Relaxed structures: Fm-3m Al(100) on I-42d ZnSnSb2(100)

10 cells of Al(100) on 1 of ZnSnSb2(100), with [01-3] along [010]; the film is strained by +0.3% and +0.0% in the plane and +0.0% along its normal. The learned potential PET-MAD placed the film on the substrate, for up to three pairs of terminations. DFT then relaxed up to 6 Å on each side of the interface, with the rest of the substrate held and the rest of the film rigid, and the same atoms of each slab alone.

The interface (Al60Sb28Sn14Zn14), relaxed in r2SCAN+rVV10:
116
Lattice="6.2872 0 0 0 12.6159 0 0 0 46.08" pbc="T T F"
Sb 1.197 2.341 6.548
Sb 5.503 4.49 6.59
Sn 3.279 3.416 8.223
Sn 0.525 6.521 8.293
Zn 0.417 0.639 8.38
Zn 2.335 8.564 8.674
Sb 1.504 11.023 9.463
Sb 4.619 7.722 9.716
Sb 4.748 1.572 9.798
Sb 1.657 4.729 10.134
Zn 6.251 3.111 11.336
Sn 6.218 9.465 11.291
Sn 3.087 12.535 11.333
Zn 3.195 6.328 11.421
Sb 4.715 4.731 12.752
Sb 1.404 1.577 12.92
Sb 1.74 7.885 12.92
Sb 4.715 11.039 13.088
Zn 0 0 14.492
Sn 3.144 3.154 14.492
Sn 0 6.308 14.492
Zn 3.144 9.462 14.492
Sb 1.572 11.039 15.896
Sb 4.884 1.577 16.064
Sb 4.547 7.885 16.064
Sb 1.572 4.731 16.232
Sn 3.144 0 17.636
Zn 0 3.154 17.636
Zn 3.144 6.308 17.636
Sn 0 9.462 17.636
Sb 4.715 4.731 19.039
Sb 1.404 1.577 19.207
Sb 1.74 7.885 19.207
Sb 4.715 11.039 19.376
Zn 0 0 20.779
Sn 3.144 3.154 20.779
Sn 0 6.308 20.779
Zn 3.144 9.462 20.779
Sb 1.572 11.039 22.183
Sb 4.884 1.577 22.351
Sb 4.547 7.885 22.351
Sb 1.572 4.731 22.519
Sn 3.189 0.002 23.941
Zn 0.015 3.064 23.923
Zn 3.138 6.387 23.91
Sn 6.255 9.452 23.933
Sb 4.636 4.673 25.188
Sb 1.368 1.456 25.567
Sb 1.779 7.978 25.575
Sb 4.681 10.974 25.782
Sb 0.404 5.746 26.88
Sn 2.602 3.672 27.007
Zn 0.572 11.966 27.114
Zn 2.426 10.076 27.22
Sn 4.704 8.115 27.488
Sb 4.91 1.602 27.611
Al 1.624 11.217 29.418
Al 2.9 1.067 29.549
Al 0.452 2.391 29.546
Al 1.669 4.871 29.544
Al 5.402 6.106 29.52
Al 2.859 7.352 29.527
Al 0.371 8.698 29.524
Al 4.174 3.643 29.557
Al 4.088 9.977 29.552
Al 5.45 12.368 29.563
Al 0.979 0.452 31.508
Al 4.798 1.723 31.529
Al 2.322 3 31.519
Al 6.068 4.228 31.49
Al 3.513 5.545 31.523
Al 0.96 6.771 31.492
Al 4.764 8.041 31.511
Al 2.277 9.304 31.498
Al 6.058 10.519 31.503
Al 3.504 11.842 31.487
Al 2.902 1.1 33.485
Al 0.385 2.367 33.48
Al 4.155 3.624 33.476
Al 1.641 4.891 33.477
Al 5.413 6.151 33.474
Al 2.896 7.407 33.48
Al 0.384 8.664 33.484
Al 4.162 9.923 33.473
Al 1.641 11.187 33.471
Al 5.409 12.451 33.472
Al 1.013 0.469 35.45
Al 4.785 1.731 35.45
Al 2.271 2.992 35.45
Al 6.043 4.254 35.45
Al 3.528 5.516 35.45
Al 1.013 6.777 35.45
Al 4.785 8.039 35.45
Al 2.271 9.3 35.45
Al 6.043 10.562 35.45
Al 3.528 11.823 35.45
Al 2.899 1.1 37.461
Al 0.384 2.362 37.461
Al 4.156 3.623 37.461
Al 1.641 4.885 37.461
Al 5.414 6.147 37.461
Al 2.899 7.408 37.461
Al 0.384 8.67 37.461
Al 4.156 9.931 37.461
Al 1.641 11.193 37.461
Al 5.414 12.454 37.461
Al 1.014 0.468 39.489
Al 4.786 1.729 39.489
Al 2.271 2.991 39.489
Al 6.043 4.252 39.489
Al 3.529 5.514 39.489
Al 1.014 6.776 39.489
Al 4.786 8.037 39.489
Al 2.271 9.299 39.489
Al 6.043 10.56 39.489
Al 3.529 11.822 39.489

The strained slab of Fm-3m Al(100) alone (Al60), relaxed in r2SCAN+rVV10:
60
Lattice="6.2872 0 0 0 12.6159 0 0 0 24" pbc="T T F"
Al 2.898 1.102 7.075
Al 0.383 2.364 7.075
Al 4.155 3.625 7.075
Al 1.641 4.887 7.075
Al 5.413 6.148 7.075
Al 2.898 7.41 7.075
Al 0.383 8.672 7.075
Al 4.155 9.933 7.075
Al 1.641 11.195 7.075
Al 5.413 12.456 7.075
Al 1.012 0.471 9.077
Al 4.784 1.733 9.077
Al 2.269 2.994 9.077
Al 6.042 4.256 9.077
Al 3.527 5.518 9.077
Al 1.012 6.779 9.077
Al 4.784 8.041 9.077
Al 2.269 9.302 9.077
Al 6.042 10.564 9.077
Al 3.527 11.825 9.077
Al 2.898 1.102 11.048
Al 0.383 2.364 11.048
Al 4.155 3.625 11.048
Al 1.64 4.887 11.048
Al 5.413 6.148 11.048
Al 2.898 7.41 11.048
Al 0.383 8.671 11.048
Al 4.155 9.933 11.048
Al 1.64 11.195 11.048
Al 5.413 12.456 11.048
Al 1.011 0.471 13.009
Al 4.784 1.733 13.009
Al 2.269 2.994 13.009
Al 6.041 4.256 13.009
Al 3.526 5.517 13.009
Al 1.011 6.779 13.009
Al 4.784 8.04 13.009
Al 2.269 9.302 13.009
Al 6.041 10.564 13.009
Al 3.526 11.825 13.009
Al 2.897 1.102 15.021
Al 0.382 2.364 15.021
Al 4.154 3.625 15.021
Al 1.64 4.887 15.021
Al 5.412 6.149 15.021
Al 2.897 7.41 15.021
Al 0.382 8.672 15.021
Al 4.154 9.933 15.021
Al 1.64 11.195 15.021
Al 5.412 12.456 15.021
Al 1.012 0.47 17.049
Al 4.784 1.731 17.049
Al 2.269 2.993 17.049
Al 6.042 4.254 17.049
Al 3.527 5.516 17.049
Al 1.012 6.778 17.049
Al 4.784 8.039 17.049
Al 2.269 9.301 17.049
Al 6.042 10.562 17.049
Al 3.527 11.824 17.049
